Relaxed structures: P6/mmm VB2(10-11) on P6322 CaTa4O11(10-12)

8 cells of VB2(10-11) on 1 of CaTa4O11(10-12), with [01-1-1] along [1-210]; the film is strained by +3.7% and +2.9% in the plane and −0.9% along its normal. The learned potential PET-MAD placed the film on the substrate, for up to three pairs of terminations. DFT then relaxed up to 6 Å on each side of the interface, with the rest of the substrate held and the rest of the film rigid, and the same atoms of each slab alone.

The interface (96 B, 10 Ca, 110 O, 40 Ta and 48 V atoms), relaxed in r2SCAN+rVV10:
304
Lattice="6.2024 0 0 0 16.3126 0 0 0 44.8" pbc="T T F"
O 3.516 1.743 6.935
O 2.388 9.675 7.086
O 5.702 9.677 7.07
O 0.894 11.97 7.081
O 0.604 1.576 7.158
O 2.381 3.977 7.42
O 1.583 6.738 7.36
O 1.928 14.846 7.487
Ta 5.046 0.982 7.615
Ta 4.06 9.016 7.593
O 4.284 7.166 7.756
O 4.721 15.504 7.896
Ta 2.886 5.687 8.017
Ca 6.179 13.731 8.048
Ta 0.974 10.565 8.153
Ta 2.033 2.237 8.288
O 4.725 4.848 8.719
O 3.994 13.25 8.984
Ta 2.896 14.903 8.987
O 2.449 0.59 9.23
Ca 0.071 6.828 9.206
O 4.057 9.754 9.211
O 5.035 1.662 9.259
O 0.775 3.159 9.496
O 2.207 11.355 9.54
O 6.005 11.686 9.454
O 2.138 5.796 9.718
O 1.393 14.003 9.838
O 3.098 3.086 9.924
O 0.515 9.088 9.864
Ta 5.05 3.528 10.051
Ta 4.119 11.598 10.078
O 0.016 4.862 10.939
Ta 1.983 4.362 11.123
Ta 1.06 12.549 11.1
O 3.631 15.093 11.051
O 3.882 4.76 11.521
O 5.597 7.312 11.476
O 4.656 10.334 11.482
O 3.064 12.353 11.536
O 5.41 12.976 11.494
O 5.121 2.338 11.64
Ca 3.156 0.916 11.836
Ta 0.02 9.185 11.762
O 1 10.888 12.063
O 1.594 2.924 12.284
O 1.565 5.7 12.546
Ta 5.332 5.7 12.546
O 1.536 13.857 12.546
Ta 3.971 13.857 12.546
O 1.594 8.476 12.808
O 1 0.513 13.029
Ta 0 2.212 13.22
Ca 3.101 10.368 13.22
O 3.869 6.576 13.547
O 5.434 14.733 13.547
O 5.609 4.066 13.588
O 5.202 9.153 13.582
O 3.101 15.358 13.612
O 4.609 1.19 13.802
Ta 1.986 6.973 14
O 3.694 12.607 14.028
Ta 1.115 15.129 14
O 0 6.558 14.175
O 3.101 8.381 14.959
O 0.593 2.331 15.106
Ta 5.087 7.965 15.134
Ta 4.217 16.122 15.134
O 1.508 13.749 15.332
O 2.508 10.873 15.547
O 0 15.893 15.523
O 2.333 0.206 15.587
O 2.101 5.785 15.553
O 0.768 8.362 15.587
Ca 0 4.57 15.914
Ta 3.101 12.726 15.914
O 4.102 14.425 16.105
O 4.695 6.462 16.326
Ta 0.87 1.081 16.588
O 4.637 1.081 16.588
Ta 2.231 9.238 16.588
O 4.667 9.238 16.588
O 4.695 12.014 16.851
O 4.102 4.05 17.071
Ta 3.101 5.749 17.262
Ca 0 13.906 17.262
O 2.333 1.957 17.589
O 2.508 7.603 17.63
O 0.768 10.114 17.589
O 2.101 12.691 17.624
O 0 2.583 17.654
O 1.508 4.727 17.844
Ta 4.217 2.354 18.042
Ta 5.087 10.51 18.042
O 0.593 16.145 18.07
O 3.101 10.095 18.217
O 0 11.918 19.001
O 3.694 5.868 19.148
Ta 1.115 3.347 19.176
Ta 1.986 11.503 19.176
O 4.609 0.973 19.375
O 3.101 3.118 19.565
O 5.434 3.743 19.629
O 5.202 9.322 19.595
O 3.869 11.899 19.629
O 5.609 14.41 19.589
Ca 3.101 8.107 19.957
Ta 0 16.264 19.957
O 1 1.65 20.148
O 1.594 9.999 20.368
O 1.536 4.619 20.63
Ta 3.971 4.619 20.63
O 1.565 12.775 20.63
Ta 5.332 12.775 20.63
O 1.594 15.551 20.893
O 0.984 7.641 21.112
Ca 3.123 1.22 21.268
Ta 6.176 9.329 21.315
O 5.417 5.551 21.578
O 3.063 6.184 21.643
O 5.58 11.163 21.673
O 3.905 13.669 21.686
O 5.224 16.229 21.672
O 4.586 8.309 21.857
Ta 1.077 5.936 22.021
O 3.653 3.508 22.133
Ta 1.978 14.054 22.128
O 0.025 13.544 22.305
O 3.117 15.498 22.965
Ta 5.085 14.967 23.14
Ta 4.138 6.894 23.154
O 0.521 9.521 23.242
O 1.456 4.572 23.372
O 2.655 1.72 23.547
O 6.143 6.691 23.542
O 0.813 15.378 23.596
O 2.278 7.348 23.669
O 2.202 13.01 23.8
Ta 2.956 3.6 24.139
Ca 0.139 11.717 24.124
O 3.996 5.305 24.246
Ta 2.279 0.106 24.539
O 4.62 8.246 24.534
O 4.714 13.515 24.467
O 4.626 16.222 24.592
Ta 0.751 8.18 24.667
O 4.812 3.013 24.827
O 0.75 1.038 25.183
Ca 0.006 4.874 25.212
Ta 5.209 1.386 25.647
Ta 3.188 13.101 25.62
O 1.979 3.58 25.726
O 2.218 9.016 25.75
O 4.143 11.276 25.765
O 2.598 14.95 25.819
O 6.12 9.655 25.916
Ta 4.059 9.37 25.981
O 1.574 11.992 26.023
O 3.157 1.169 26.082
O 0.274 7.033 26.065
B 2.858 1.436 27.446
B 6.05 9.675 27.37
B 1.91 11.7 27.397
B 5.269 3.358 27.683
B 3.76 7.458 27.691
B 4.466 13.607 27.674
B 0.552 15.676 27.729
B 1.438 5.408 27.816
V 1.424 3.187 27.982
V 6.051 7.132 27.995
V 2.19 9.213 28.015
V 4.419 11.348 27.995
V 2.827 15.265 28.016
B 1.371 0.798 28.15
B 6.041 4.839 28.103
V 3.703 5.159 28.086
V 0.52 13.386 28.092
B 5.19 15.119 28.051
V 5.296 1.117 28.198
B 3.715 2.82 28.179
B 2.206 6.884 28.167
B 4.53 8.954 28.183
B 0.556 10.998 28.229
B 2.875 13.02 28.164
B 5.29 5.713 29.542
B 1.401 7.769 29.527
B 3.709 9.823 29.529
B 4.451 15.905 29.544
B 0.666 1.656 29.568
B 2.962 3.672 29.561
B 6.013 11.841 29.555
B 2.129 13.877 29.553
V 2.97 1.337 29.906
V 5.308 3.375 29.923
V 3.766 7.474 29.891
V 6.043 9.502 29.897
V 2.169 11.511 29.909
V 4.459 13.573 29.884
V 0.631 15.606 29.947
V 1.42 5.415 29.958
B 1.427 3.088 30.225
B 3.751 5.126 30.229
B 6.078 7.16 30.216
B 2.177 9.205 30.217
B 4.492 11.242 30.228
B 0.607 13.278 30.235
B 2.937 15.32 30.22
B 5.3 1.029 30.264
B 4.514 1.91 31.53
B 0.646 3.947 31.53
B 2.971 5.998 31.521
B 5.293 8.033 31.514
B 1.412 10.073 31.515
B 3.73 12.115 31.516
B 6.05 14.154 31.525
B 2.187 16.192 31.523
V 2.978 3.656 31.846
V 1.424 7.734 31.839
V 3.753 9.774 31.838
V 6.055 11.82 31.848
V 2.191 13.849 31.847
V 0.646 1.621 31.865
V 5.3 5.695 31.85
V 4.514 15.881 31.856
B 2.974 1.323 32.16
B 5.3 3.362 32.16
B 1.424 5.401 32.16
B 3.749 7.44 32.16
B 6.075 9.479 32.16
B 2.199 11.518 32.16
B 4.525 13.557 32.16
B 0.648 15.596 32.16
B 6.077 0.154 33.458
B 2.2 2.193 33.458
B 4.526 4.232 33.458
B 0.65 6.271 33.458
B 2.976 8.31 33.458
B 5.301 10.349 33.458
B 1.425 12.388 33.458
B 3.751 14.427 33.458
V 4.531 1.898 33.779
V 0.655 3.937 33.779
V 2.981 5.976 33.779
V 5.307 8.015 33.779
V 1.43 10.054 33.779
V 3.756 12.093 33.779
V 6.082 14.132 33.779
V 2.206 16.171 33.779
B 0.668 1.591 34.096
B 2.994 3.631 34.096
B 5.32 5.67 34.096
B 1.443 7.709 34.096
B 3.769 9.748 34.096
B 6.095 11.787 34.096
B 2.219 13.826 34.096
B 4.545 15.865 34.096
B 3.778 0.416 35.399
B 6.104 2.455 35.399
B 2.228 4.494 35.399
B 4.554 6.533 35.399
B 0.677 8.572 35.399
B 3.003 10.611 35.399
B 5.329 12.65 35.399
B 1.452 14.689 35.399
V 6.112 0.119 35.682
V 2.236 2.158 35.682
V 4.562 4.197 35.682
V 0.685 6.236 35.682
V 3.011 8.275 35.682
V 5.337 10.314 35.682
V 1.461 12.354 35.682
V 3.787 14.393 35.682
B 4.565 1.861 36.055
B 0.689 3.9 36.055
B 3.015 5.939 36.055
B 5.341 7.978 36.055
B 1.464 10.017 36.055
B 3.79 12.056 36.055
B 6.116 14.095 36.055
B 2.24 16.134 36.055
V 3.843 0.343 37.539
B 1.503 0.653 37.532
V 6.169 2.382 37.539
B 3.828 2.693 37.532
V 2.292 4.421 37.539
B 6.154 4.732 37.532
V 4.618 6.46 37.539
B 2.278 6.771 37.532
V 0.742 8.499 37.539
B 4.604 8.81 37.532
V 3.068 10.538 37.539
B 0.727 10.849 37.532
V 5.394 12.578 37.539
B 3.053 12.888 37.532
V 1.517 14.617 37.539
B 5.379 14.927 37.532
B 6.119 0.114 37.925
B 2.243 2.153 37.925
B 4.568 4.192 37.925
B 0.692 6.231 37.925
B 3.018 8.27 37.925
B 5.344 10.309 37.925
B 1.467 12.348 37.925
B 3.793 14.387 37.925

The strained slab of P6/mmm VB2(10-11) alone (96 B and 48 V atoms), relaxed in r2SCAN+rVV10:
144
Lattice="6.2024 0 0 0 16.3126 0 0 0 24" pbc="T T F"
B 2.91 1.369 6.88
B 5.236 3.408 6.88
B 1.36 5.447 6.88
B 3.685 7.486 6.88
B 6.011 9.525 6.88
B 2.135 11.565 6.88
B 4.461 13.604 6.88
B 0.584 15.643 6.88
B 1.343 0.809 7.239
B 3.668 2.848 7.239
B 5.994 4.887 7.239
B 2.118 6.926 7.239
B 4.444 8.965 7.239
B 0.567 11.004 7.239
B 2.893 13.043 7.239
B 5.219 15.082 7.239
V 5.211 1.111 7.263
V 1.334 3.15 7.263
V 3.66 5.189 7.263
V 5.986 7.228 7.263
V 2.11 9.267 7.263
V 4.436 11.306 7.263
V 0.559 13.345 7.263
V 2.885 15.385 7.263
B 0.607 1.64 8.735
B 2.932 3.679 8.735
B 5.258 5.719 8.735
B 1.382 7.758 8.735
B 3.708 9.797 8.735
B 6.034 11.836 8.735
B 2.157 13.875 8.735
B 4.483 15.914 8.735
V 2.938 1.344 9.121
V 5.264 3.383 9.121
V 1.387 5.422 9.121
V 3.713 7.461 9.121
V 6.039 9.5 9.121
V 2.162 11.539 9.121
V 4.488 13.578 9.121
V 0.612 15.617 9.121
B 5.266 1.051 9.411
B 1.39 3.09 9.411
B 3.716 5.129 9.411
B 6.041 7.168 9.411
B 2.165 9.207 9.411
B 4.491 11.246 9.411
B 0.614 13.285 9.411
B 2.94 15.324 9.411
B 4.498 1.919 10.711
B 0.622 3.958 10.711
B 2.948 5.997 10.711
B 5.274 8.036 10.711
B 1.397 10.075 10.711
B 3.723 12.114 10.711
B 6.049 14.153 10.711
B 2.172 16.192 10.711
V 0.626 1.623 11.038
V 2.952 3.662 11.038
V 5.278 5.701 11.038
V 1.401 7.74 11.038
V 3.727 9.779 11.038
V 6.053 11.818 11.038
V 2.177 13.857 11.038
V 4.503 15.896 11.038
B 2.959 1.326 11.35
B 5.285 3.365 11.35
B 1.408 5.404 11.35
B 3.734 7.443 11.35
B 6.06 9.482 11.35
B 2.184 11.521 11.35
B 4.509 13.56 11.35
B 0.633 15.599 11.35
B 6.061 0.157 12.648
B 2.185 2.196 12.648
B 4.511 4.235 12.648
B 0.634 6.274 12.648
B 2.96 8.313 12.648
B 5.286 10.352 12.648
B 1.41 12.391 12.648
B 3.736 14.43 12.648
V 4.516 1.901 12.97
V 0.64 3.94 12.97
V 2.966 5.979 12.97
V 5.291 8.018 12.97
V 1.415 10.057 12.97
V 3.741 12.096 12.97
V 6.067 14.136 12.97
V 2.19 16.174 12.97
B 0.653 1.595 13.286
B 2.979 3.634 13.286
B 5.305 5.673 13.286
B 1.428 7.712 13.286
B 3.754 9.751 13.286
B 6.08 11.79 13.286
B 2.204 13.829 13.286
B 4.529 15.868 13.286
B 3.763 0.419 14.589
B 6.089 2.458 14.589
B 2.212 4.497 14.589
B 4.538 6.536 14.589
B 0.662 8.575 14.589
B 2.988 10.614 14.589
B 5.314 12.653 14.589
B 1.437 14.692 14.589
V 6.097 0.122 14.872
V 2.221 2.161 14.872
V 4.546 4.2 14.872
V 0.67 6.239 14.872
V 2.996 8.278 14.872
V 5.322 10.318 14.872
V 1.445 12.357 14.872
V 3.771 14.396 14.872
B 4.55 1.864 15.245
B 0.674 3.903 15.245
B 2.999 5.942 15.245
B 5.325 7.981 15.245
B 1.449 10.02 15.245
B 3.775 12.059 15.245
B 6.101 14.098 15.245
B 2.224 16.137 15.245
V 3.828 0.346 16.73
B 1.487 0.657 16.723
V 6.154 2.385 16.73
B 3.813 2.696 16.723
V 2.277 4.424 16.73
B 6.139 4.735 16.723
V 4.603 6.463 16.73
B 2.263 6.774 16.723
V 0.726 8.502 16.73
B 4.588 8.813 16.723
V 3.052 10.541 16.73
B 0.712 10.852 16.723
V 5.378 12.581 16.73
B 3.038 12.891 16.723
V 1.502 14.62 16.73
B 5.364 14.93 16.723
B 6.104 0.117 17.115
B 2.227 2.156 17.115
B 4.553 4.195 17.115
B 0.677 6.234 17.115
B 3.002 8.273 17.115
B 5.328 10.312 17.115
B 1.452 12.351 17.115
B 3.778 14.39 17.115
